Relaxed structures: Cd3Ti on amorphous HfO2

The learned potential PET-MAD made the oxide and the electrode by melting and quenching. DFT then relaxed the atoms toward forces of 0.1 eV/Å.

A periodic stack of oxide and electrode (Cd44Hf42O84Ti15), relaxed in r2SCAN:
185
Lattice="10.5 0 0 0 10.5 0 0 0 26.4002" pbc="T T T"
O 9.517 0.444 0.119
O 3.476 4.119 0.132
Hf 2.805 2.164 0.234
O 1.436 6.293 0.306
Hf 6.3 3.162 0.607
Hf 5.335 0.085 0.728
O 8.254 3.763 0.731
O 4.156 8.91 0.844
Hf 5.743 7.248 0.879
O 6.932 9.215 1.045
O 3.877 6.471 1.095
O 9.739 5.7 1.221
O 1.576 8.761 1.164
O 4.633 2.031 1.365
O 9.58 8.45 1.443
O 2.262 0.683 1.66
Hf 10.321 3.846 1.703
Hf 0.072 10.252 1.683
O 7.437 6.431 1.793
O 1.912 3.271 1.864
O 5.454 4.4 2.136
Hf 0.485 7.068 2.072
Hf 3.464 4.793 2.216
O 10.35 1.833 2.474
O 6.981 2.429 2.652
O 5.088 10.464 2.724
Hf 7.881 8.435 2.764
Hf 3.157 9.421 2.813
O 5.714 7.796 2.903
O 8.791 10.357 2.857
O 0.848 5.153 3.088
Hf 7.112 4.672 3.285
O 2.176 7.583 3.27
Hf 1.867 1.869 3.412
O 9.039 3.838 3.621
O 1.062 10.096 3.574
O 3.505 3.211 3.727
Hf 8.578 1.627 3.78
Hf 5.239 1.829 3.758
O 4.023 5.773 3.9
O 9.524 7.551 3.886
O 3.314 0.629 4.126
O 7.201 6.183 4.577
O 7.263 8.932 4.605
O 5.941 3.815 4.67
O 6.858 1.087 4.81
O 3.865 8.765 4.939
O 0.83 2.531 4.986
Hf 5.629 7.529 4.969
Hf 0.223 4.447 5.076
Hf 2.659 6.959 5.154
Hf 0.326 9.609 5.438
O 9.379 0.723 5.465
Hf 4.152 4.26 5.52
O 2.106 5.022 5.553
O 4.312 2.119 5.819
Hf 8.605 7.197 5.757
O 1.109 7.87 5.905
Hf 3.647 0.27 6.196
O 4.42 6.307 6.181
O 9.633 5.57 6.339
Hf 7.516 10.193 6.275
O 1.585 0.266 6.369
O 9.207 8.945 6.51
O 6.846 7.79 6.632
O 5.51 10.273 6.813
Ti 0.106 1.968 6.867
Cd 7.799 2.336 7.924
Ti 9.744 4.414 7.973
Cd 1.961 3.888 8.413
Cd 4.904 3.005 8.493
Ti 5.55 0.186 8.707
Cd 4.271 5.813 8.762
Cd 7.031 4.96 8.967
Cd 6.448 7.849 9.018
Cd 3.545 8.713 9.042
Cd 2.586 1.067 9.086
Cd 8.295 10.192 9.327
Cd 1.562 6.741 9.526
Ti 10.222 2.017 9.629
Cd 9.161 6.891 9.821
Cd 0.552 9.643 9.764
Cd 7.171 1.912 10.754
Cd 0.084 4.538 10.859
Cd 4.369 1.779 11.262
Cd 5.5 9.584 11.348
Cd 2.959 4.771 11.452
Cd 5.929 4.303 11.727
Cd 2.719 8.749 11.839
Cd 1.596 2.044 11.938
Cd 9.606 0.583 11.968
Cd 0.267 7.19 12.29
Cd 4.851 6.811 12.395
Cd 7.953 6.369 12.773
Cd 8.57 3.444 12.862
Cd 6.405 1.213 13.62
Cd 8.794 9.071 13.8
Cd 3.949 3.193 13.902
Cd 0.891 4.28 13.87
Cd 1.04 9.669 13.936
Cd 5.877 8.749 14.07
Ti 6.088 5.159 14.627
Cd 3.144 6.204 14.68
Ti 9.376 1.334 14.781
Cd 1.884 1.579 15.195
Cd 0.313 6.9 15.292
Cd 8.92 4.44 15.597
Ti 7.85 7.206 15.715
Ti 7.328 10.271 15.992
Cd 4.432 0.342 16.162
Cd 6.635 2.68 16.161
Cd 2.408 8.761 16.452
Cd 5.151 7.552 16.612
Ti 9.867 9.513 16.557
Cd 4.168 4.347 16.761
Cd 0.909 3.641 17.073
Ti 9.259 1.647 17.306
Ti 6.947 5.408 17.561
Ti 1.44 0.668 17.834
Cd 2.219 6.181 17.846
Ti 9.596 6.202 17.875
Ti 7.792 8.335 18.085
Cd 6.685 0.802 18.503
Cd 0.645 8.457 18.861
Ti 9.471 0.253 19.437
O 2.478 1.297 19.373
O 6.659 5.038 19.555
O 9.75 5.541 19.7
Hf 0.992 2.552 20.046
O 7.218 8.313 20.004
O 5.235 0.036 20.303
Hf 7.996 6.458 20.294
O 1.554 4.408 20.476
O 9.757 1.905 20.668
Hf 3.736 1.106 20.984
O 4.353 3.161 20.992
Hf 0.734 6.244 21.023
Hf 5.979 4.372 21.342
Hf 6.586 9.56 21.447
O 8.754 10.198 21.406
O 2.799 6.265 21.628
O 2.018 2.197 21.843
O 6.644 6.213 21.876
O 2.821 9.908 21.936
O 7.695 3.573 21.984
O 9.326 6.551 21.96
Hf 2.791 4.157 22.198
Hf 8.552 1.641 22.281
O 0.962 7.964 22.334
O 6.636 0.979 22.384
O 5.117 8.372 22.456
Hf 3.034 7.976 22.675
O 4.688 4.867 22.93
O 0.761 4.978 22.906
Hf 9.84 9.038 22.891
O 4.184 1.26 23.064
Hf 9.042 4.887 23.144
O 7.722 8.625 23.058
O 0.323 0.355 23.34
O 9.575 2.938 23.587
Hf 6.435 7.278 23.73
Hf 2.495 0.393 23.761
O 8.352 0.744 24.22
O 2.694 3.709 24.217
O 7.43 5.472 24.181
Hf 5.828 1.186 24.293
O 2.669 6.378 24.464
O 2.701 9.018 24.471
O 9.689 8.768 24.784
Hf 4.519 4.905 24.939
O 9.78 5.506 24.936
Hf 10.156 1.586 24.982
O 5.648 3.127 24.985
Hf 1.236 5.004 25
O 6.098 9.786 24.963
O 4.897 7.066 25.132
O 1.555 1.13 25.405
O 4.052 0.86 25.553
Hf 8.061 9.597 25.635
O 7.417 7.542 25.684
O 0.458 3.318 26.134
Hf 2.811 7.708 26.135
Hf 8.197 5.711 26.245
O 6.79 1.268 26.338
O 6.119 5.218 26.331

A periodic stack of oxide and electrode (Cd44Hf42O84Ti15), relaxed in r2SCAN:
185
Lattice="10.5 0 0 0 10.5 0 0 0 26.62" pbc="T T T"
O 5.377 3.744 0.053
Hf 1.071 0.58 0.399
O 0.525 9.159 0.354
O 9.287 0.624 0.608
Hf 4.673 5.727 0.552
O 2.911 7.514 0.642
Hf 7.778 3.858 0.741
O 6.872 5.615 0.695
O 9.19 7.422 0.722
O 7.276 9.23 0.676
Hf 3.794 2.838 1.111
O 5.486 1.322 1.204
Hf 0.854 7.361 1.217
O 1.837 3.457 1.623
Hf 7.328 7.416 1.637
O 5.278 7.339 1.703
O 9.661 3.505 1.776
O 2.438 10.117 1.817
Hf 4.078 8.993 1.94
O 4.201 4.675 2.169
O 0.641 1.071 2.388
Hf 9.183 1.507 2.484
O 7.428 2.807 2.491
O 0.432 5.913 2.547
O 4.08 2.307 3.037
O 0.365 8.402 3.062
O 7.74 0.354 3.22
Hf 5.941 1.481 3.233
Hf 0.712 3.998 3.345
O 7.528 5.694 3.347
O 4.965 10.124 3.345
O 7.293 8.233 3.393
Hf 1.303 10.089 3.624
O 3.136 8.431 3.826
Hf 3.914 4.098 4.149
O 9.619 2.577 4.209
O 2.308 5.371 4.205
O 2.071 2.949 4.432
Hf 8.058 4.005 4.415
Hf 10.233 6.926 4.412
O 5.997 3.254 4.505
O 9.996 0.024 4.64
O 9.885 4.97 4.681
O 4.797 5.996 4.849
Hf 6.71 6.765 4.915
Hf 7.844 9.613 4.879
O 2.557 0.27 5.064
O 6.214 0.688 5.238
Hf 2.989 7.014 5.185
O 8.672 7.735 5.339
Hf 4.503 9.859 5.399
O 6.119 8.615 5.591
O 1.1 7.344 5.675
O 7.426 5.223 5.995
Hf 9.565 1.496 6.142
O 4.001 3.344 6.093
Hf 2.472 1.988 6.205
O 7.953 2.786 6.203
Hf 5.79 2.385 6.453
O 0.648 2.484 6.634
O 3.642 8.384 6.597
O 8.398 10.345 6.741
O 4.312 0.878 6.853
Ti 7.542 4.285 7.726
Cd 1.162 0.119 8.506
Ti 3.37 8.535 8.493
Cd 8.11 7.206 8.636
Cd 0.417 7.904 8.639
Ti 8.713 10.172 8.603
Ti 4.078 0.64 8.755
Cd 5.429 6.271 8.814
Cd 9.651 2.336 9.09
Cd 4.723 3.611 9.073
Cd 6.795 1.606 9.346
Cd 6.011 9.208 9.736
Cd 9.505 5.075 9.915
Cd 2.026 2.447 10.117
Cd 3.351 6.782 10.793
Cd 3.033 9.809 11.102
Cd 0.043 0.07 11.25
Cd 8.459 8.462 11.301
Cd 4.614 1.883 11.37
Cd 7.073 3.84 11.43
Cd 0.725 7.606 11.65
Cd 6.207 6.522 11.787
Ti 9.878 2.858 11.877
Cd 1.3 4.8 11.866
Cd 7.635 0.88 12.08
Cd 3.868 4.691 12.925
Ti 9.105 5.61 12.85
Ti 2.229 2.094 13.113
Cd 4.819 10.212 13.456
Cd 1.831 9.581 13.747
Cd 4.129 7.445 13.857
Cd 6.984 8.328 13.934
Cd 5.289 2.5 13.979
Cd 9.99 0.908 14.052
Ti 8.156 3.273 14.141
Cd 9.761 8.12 14.215
Ti 0.338 3.659 14.408
Ti 1.525 6.218 14.568
Cd 6.412 5.473 14.676
Cd 7.245 0.585 15.019
Ti 3.294 3.444 15.609
Ti 9.215 5.458 15.611
Cd 1.479 1.368 16.046
Cd 2.861 8.742 16.238
Ti 9.089 2.672 16.532
Cd 3.997 5.979 16.52
Cd 4.251 0.856 16.555
Ti 6.183 3.139 16.603
Cd 0.376 7.557 16.822
Cd 9.607 10.267 16.789
Cd 1.221 4.532 17.115
Cd 5.448 8.571 17.33
Cd 6.686 5.71 17.724
Cd 6.876 0.54 17.808
Cd 8.235 8.081 17.908
Ti 4.165 3.304 18.491
Cd 0.123 2.125 18.735
Cd 9.516 5.475 18.696
Cd 7.694 3.099 18.962
O 1.29 0.235 19.822
O 3.737 4.831 19.781
O 1.815 7.278 19.802
O 4.098 1.952 20.01
Hf 1.826 5.351 20.102
O 9.2 8.629 20.285
Hf 0.821 8.861 20.456
O 1.38 3.041 20.683
Hf 5.278 5.663 20.82
O 4.821 7.601 20.778
Hf 2.421 1.321 21.025
O 7.857 1.3 20.96
O 6.322 3.708 20.983
Hf 5.866 1.662 21.281
O 6.075 10.085 21.306
O 9.552 4.529 21.474
Hf 8.27 9.896 21.536
Hf 9.082 6.761 21.569
O 7.108 5.944 21.762
O 2.354 9.447 21.809
Hf 4.438 9.132 21.908
O 1.936 5.128 22.136
O 0.314 7.619 22.113
O 10.138 10.1 22.281
O 4.087 0.862 22.375
Hf 7.816 4.016 22.473
Hf 0.573 3.579 22.552
O 7.754 8.198 22.555
O 4.604 5.716 22.697
O 1.668 1.809 22.94
O 6.635 2.334 23.083
O 9.323 2.778 23.42
O 8.957 5.813 23.442
Hf 0.822 9.064 23.593
Hf 6.45 6.86 23.662
O 5.021 8.479 23.685
Hf 2.985 5.343 23.987
O 3.893 3.344 24.069
O 6.752 4.762 24.13
O 2.27 7.279 24.195
Hf 3.173 1.368 24.265
O 1.227 4.249 24.387
O 2.566 9.897 24.595
Hf 5.761 3.11 24.724
O 10.017 8.059 24.725
O 5.098 1.133 24.938
O 10.498 0.058 24.976
O 7.872 10.496 24.994
Hf 9.181 1.649 25.053
O 4.691 6.463 25.216
Hf 9.205 6.274 25.328
O 7.492 7.369 25.276
Hf 3.634 8.261 25.294
O 7.41 2.325 26.007
O 9.176 4.36 26.012
O 0.299 2.282 26.069
Hf 9.073 9.244 26.138
Hf 6.253 0.245 26.33
O 2.783 1.626 26.339
O 2.986 4.709 26.272
O 0.579 6.101 26.312
Hf 0.962 4.133 26.486
O 4.672 9.465 26.616

A periodic stack of oxide and electrode (Cd44Hf42O84Ti15), relaxed in r2SCAN:
185
Lattice="10.5 0 0 0 10.5 0 0 0 26.6769" pbc="T T T"
Hf 5.458 1.66 0.064
Hf 8.127 4.504 0.095
Hf 5.539 6.606 0.341
Hf 8.607 8.87 0.258
O 4.526 10.436 0.493
O 1.748 0.05 0.617
O 1.161 4.976 0.935
O 6.794 8.364 0.869
O 9.719 7.313 1.084
O 1.909 7.717 1.106
O 6.842 0.858 1.352
O 4.351 8.013 1.41
O 4.97 2.993 1.451
O 3.73 5.434 1.536
O 6.856 5.352 1.588
O 9.2 4.277 1.713
O 10.407 1.796 1.847
O 2.401 2.8 1.838
O 9.291 9.654 1.992
Hf 5.473 9.692 2.222
Hf 0.572 3.792 2.424
Hf 2.089 0.762 2.551
Hf 8.441 1.004 2.598
O 3.929 0.373 2.917
Hf 3.257 7.014 2.888
Hf 10.376 8.004 2.914
Hf 3.971 3.74 2.968
Hf 7.993 4.836 3.316
O 1.221 6.475 3.283
O 1.27 9.559 3.318
O 7.016 10.14 3.54
O 7.867 2.747 3.633
O 8.937 6.656 3.63
O 4.64 8.465 3.742
O 4.49 5.513 3.879
O 2.046 4.089 3.959
O 9.917 4.149 4.157
O 9.218 0.6 4.447
O 1.512 1.484 4.445
O 4.379 2.789 4.754
O 7.047 5.656 4.994
O 2.794 7.24 4.998
O 10.068 8.486 4.953
Hf 1.518 5.723 5.205
Hf 0.706 10.152 5.295
Hf 9.342 2.55 5.468
Hf 7.527 10.255 5.461
Hf 4.109 8.798 5.643
Hf 8.647 6.924 5.681
Hf 2.379 2.817 5.824
Hf 5.105 5.45 5.847
O 5.5 10.405 5.835
O 2.402 9.692 6.101
O 3.048 4.762 6.222
O 7.523 1.667 6.291
O 10.431 6.157 6.327
O 7.75 8.54 6.293
Hf 5.415 1.925 6.366
O 0.524 3.47 6.427
O 5.056 7.292 6.489
O 10.32 0.948 6.612
O 5.977 3.856 6.776
O 3.552 1.781 7.096
Ti 9.905 4.651 7.625
Ti 7.626 3.304 7.854
Ti 0.174 1.974 8.209
Ti 2.886 1.611 8.882
Cd 5.37 7.127 8.923
Cd 4.26 4.607 9.008
Cd 7.939 6.136 8.964
Cd 4.015 9.497 9.383
Cd 5.791 1.432 9.502
Cd 1.567 4.092 9.676
Cd 1.035 9.731 9.666
Cd 8.522 1.019 10.069
Ti 9.319 3.747 10.147
Cd 0.125 6.515 10.193
Cd 6.803 9.05 10.402
Cd 2.904 6.833 10.566
Cd 6.57 4.081 10.772
Cd 0.614 1.748 11.241
Cd 3.833 3.137 11.335
Cd 9.419 8.668 11.596
Cd 3.289 0.408 11.672
Cd 8.541 5.718 12.213
Cd 0.497 4.312 12.673
Cd 5.087 5.625 12.746
Cd 4.293 8.383 12.659
Cd 6.016 0.26 12.821
Cd 8.195 2.564 12.756
Cd 1.622 7.133 13.174
Cd 0.94 10.055 13.162
Cd 7.003 7.76 13.292
Cd 2.143 2.227 13.835
Cd 5.118 3.006 13.837
Cd 8.658 10.142 14.077
Cd 2.915 4.882 14.661
Ti 7.422 4.638 14.796
Cd 10.156 5.617 15.147
Cd 3.141 9.019 15.187
Ti 6.948 1.544 15.336
Cd 9.66 2.593 15.295
Ti 5.202 6.676 15.475
Cd 0.257 8.522 15.54
Ti 6.089 9.559 15.676
Cd 7.993 7.478 15.887
Cd 4.094 1.145 15.95
Cd 1.162 0.653 16.095
Cd 5.352 3.735 16.652
Cd 1.982 6.601 16.862
Ti 8.736 10.3 16.999
Cd 2.462 3.326 17.284
Cd 7.984 2.656 17.593
Cd 4.446 8.492 17.749
Cd 10.354 4.527 17.861
Cd 7.329 5.583 17.914
Ti 9.817 7.5 18.017
Ti 6.069 0.464 18.255
Cd 4.27 5.75 18.299
Ti 7.15 8.496 18.591
Ti 0.106 1.685 18.663
O 1.591 0.772 19.437
Ti 8.604 0.484 19.545
O 0.137 7.627 19.752
O 5.068 0.805 20.03
Hf 8.46 3.402 20.266
Hf 0.907 9.438 20.3
O 3.055 9.358 20.384
Hf 3.176 1.052 20.644
O 3.797 3.013 20.569
O 6.933 8.122 20.562
O 10.11 2.214 20.652
O 7.526 1.674 20.927
O 6.52 4.108 20.893
O 9.008 5.239 20.897
Hf 4.825 8.593 20.991
Hf 3.681 4.947 21.107
Hf 7.108 6.116 21.179
O 9.613 10.065 21.17
O 1.845 5.468 21.305
O 5.007 6.586 21.344
Hf 0.129 6.398 21.492
Hf 5.714 2.346 21.57
O 1.611 0.257 22.035
O 8.71 7.398 22.236
O 0.938 8.185 22.16
Hf 7.944 9.286 22.189
O 5.979 9.843 22.25
Hf 10.322 1.33 22.445
O 4.006 1.388 22.565
O 4.46 4.216 22.856
O 3.838 8.632 22.895
O 1.351 2.787 23.135
O 7.024 5.527 23.204
O 8.69 0.324 23.355
O 6.537 2.617 23.432
O 9.297 2.825 23.408
O 10.207 5.639 23.355
Hf 2.006 9.179 23.514
O 7.21 8.427 24.045
Hf 2.772 1.717 24.152
Hf 8.5 6.68 24.209
Hf 5.37 9.402 24.22
Hf 5.754 4.347 24.291
O 0.929 0.494 24.489
Hf 0.227 3.965 24.466
Hf 7.992 1.701 24.653
O 3.41 10.302 24.79
O 6.291 0.523 25.108
O 1.787 5.267 25.246
O 1.799 8.142 25.228
O 4.071 2.665 25.431
O 9.604 7.945 25.363
O 4.75 8.036 25.606
O 9.572 5.372 25.681
O 7.096 6.012 25.724
O 1.542 2.726 25.767
O 4.6 5.202 25.807
O 9.432 2.807 25.884
O 6.841 3.153 25.909
O 9.009 0.258 26.143
Hf 0.285 1.184 26.403
Hf 0.684 6.74 26.379
Hf 2.9 4.228 26.587
Hf 3.116 9.001 26.613
